Relaxed surfaces of HgBeZnTe3 (Pmn21)

Miller indices refer to the conventional cell with roughly a = 4.3 Å, b = 13.0 Å, c = 6.1 Å. A slab's termination, or an adsorbate's site, needn't be the most stable one. Unless it was free, the lattice is the bulk crystal's, which may come from another functional.

A (100) slab (6 Be, 6 Hg, 18 Te and 6 Zn atoms), relaxed in r2SCAN+rVV10:
36
Lattice="6.0983 0 0 0 12.8992 0 0 0 24.924" pbc="T T F"
Te 4.298 11.481 6.665
Te 4.541 7.648 7.026
Te 4.8 3.397 7.109
Hg 3.392 1.053 7.517
Zn 3.396 5.453 7.743
Be 3.34 9.578 7.727
Hg 5.894 11.678 8.961
Te 1.173 1.24 9.194
Be 5.993 3.321 9.229
Zn 5.997 7.519 9.213
Te 1.364 5.303 9.321
Te 1.618 9.538 9.386
Te 4.292 11.591 11.316
Hg 2.94 1.146 11.401
Te 4.686 3.367 11.36
Zn 2.979 5.395 11.436
Te 4.447 7.61 11.386
Be 2.955 9.573 11.482
Be 6.004 3.326 13.442
Te 1.398 5.29 13.538
Zn 6.028 7.504 13.488
Hg 5.989 11.753 13.523
Te 1.243 1.308 13.608
Te 1.637 9.533 13.564
Te 4.668 3.362 15.538
Te 4.414 7.596 15.603
Zn 2.948 5.381 15.71
Be 2.944 9.579 15.695
Te 4.222 11.659 15.73
Hg 2.845 1.221 15.963
Be 0.291 3.321 17.197
Zn 0.347 7.446 17.181
Hg 0.342 11.846 17.407
Te 1.751 9.502 17.815
Te 1.492 5.251 17.898
Te 1.248 1.419 18.259

A (110) slab (6 Be, 6 Hg, 18 Te and 6 Zn atoms), relaxed in r2SCAN+rVV10 with the first 14 atoms held:
36
Lattice="6.0983 0 0 0 13.5862 0 0 0 27.6621" pbc="T T F"
Te 1.721 10.336 11.744
Te 4.77 3.92 11.868
Hg 0.002 12.418 12.432
Zn 3.033 5.804 12.491
Te 1.246 1.225 13.224
Te 4.522 7.887 13.18
Be 3.032 9.734 13.791
Be 6.081 3.183 13.871
Te 4.295 11.691 14.438
Te 1.473 5.03 14.482
Hg 3.051 0.498 15.23
Zn 6.082 7.113 15.171
Te 1.721 8.997 15.794
Te 4.77 2.581 15.918
Te 5.011 5.354 7.841
Hg 3.023 3.659 8.162
Te 4.682 9.392 9.022
Te 1.016 2.273 9.087
Zn 3.551 7.11 9.08
Be 0.051 4.395 9.853
Te 4.548 13.093 10.084
Be 3.498 11.009 10.296
Te 1.479 6.367 10.451
Hg 3.076 1.625 11.119
Zn 6.053 8.472 11.073
Hg 0.027 11.292 16.543
Zn 3.004 4.445 16.589
Te 4.528 6.55 17.211
Be 0.449 1.908 17.366
Te 1.499 13.41 17.578
Be 3.1 8.522 17.809
Te 1.633 3.525 18.64
Zn 0.502 5.806 18.582
Te 4.065 10.644 18.575
Hg 6.072 9.257 19.5
Te 1.962 7.562 19.821

A (132) slab (10 Be, 10 Hg, 30 Te and 10 Zn atoms), relaxed in r2SCAN+rVV10 with the first 12 atoms held:
60
Lattice="10.4867 0 0 -0.0762 14.8919 0 0 0 23.3965" pbc="T T F"
Te 4.157 12.648 11.427
Te 0.724 0.611 11.643
Te 4.327 5.23 11.657
Zn 6.969 5.31 11.737
Zn 3.461 7.735 11.704
Te 0.819 7.845 11.734
Be -0.048 10.136 11.656
Hg 6.941 12.586 11.655
Hg 3.509 0.445 11.81
Be -0.01 2.911 11.783
Te 7.941 9.987 11.771
Te 7.979 2.885 11.969
Te 0.789 0.27 6.775
Te 7.646 3.142 7.003
Te 0.714 7.611 7.236
Te 7.684 10.235 7.334
Te 4.297 12.306 7.421
Te 4.276 5.166 7.54
Hg 10.265 2.631 7.774
Hg 3.243 14.818 7.836
Be 6.631 5.029 8.01
Zn 3.152 7.428 8.033
Zn 10.157 9.852 7.975
Be 6.621 12.265 8.005
Hg 0.008 14.021 9.245
Te 7.675 13.962 9.263
Te 4.292 1.873 9.548
Hg 7.112 1.875 9.467
Te 7.788 6.467 9.517
Zn -0.023 6.554 9.528
Zn 6.942 8.981 9.515
Be 3.386 11.366 9.494
Be 3.432 4.143 9.604
Te 4.3 9.095 9.631
Te 0.909 11.335 9.678
Te 0.941 4.112 9.816
Te 0.637 11.415 13.621
Te 0.895 4.033 13.744
Te 7.902 6.632 13.846
Te 7.668 14.225 13.845
Zn 3.536 4.098 13.931
Zn 0.082 6.541 13.928
Te 4.497 8.853 13.863
Be 6.985 8.913 13.883
Hg 3.431 11.526 13.909
Be 7.022 1.656 13.985
Hg -0.015 14.136 14.042
Te 4.538 1.639 14.112
Zn 6.762 4.947 15.433
Be 3.418 7.368 15.375
Be 3.327 0.133 15.527
Zn 10.295 2.486 15.489
Hg 10.17 9.662 15.532
Hg 6.53 12.365 15.543
Te 7.791 2.663 16.075
Te 4.313 5.309 16.139
Te 7.484 9.851 16.08
Te 1.161 7.437 16.16
Te 1.108 0.435 16.345
Te 3.933 12.894 16.312
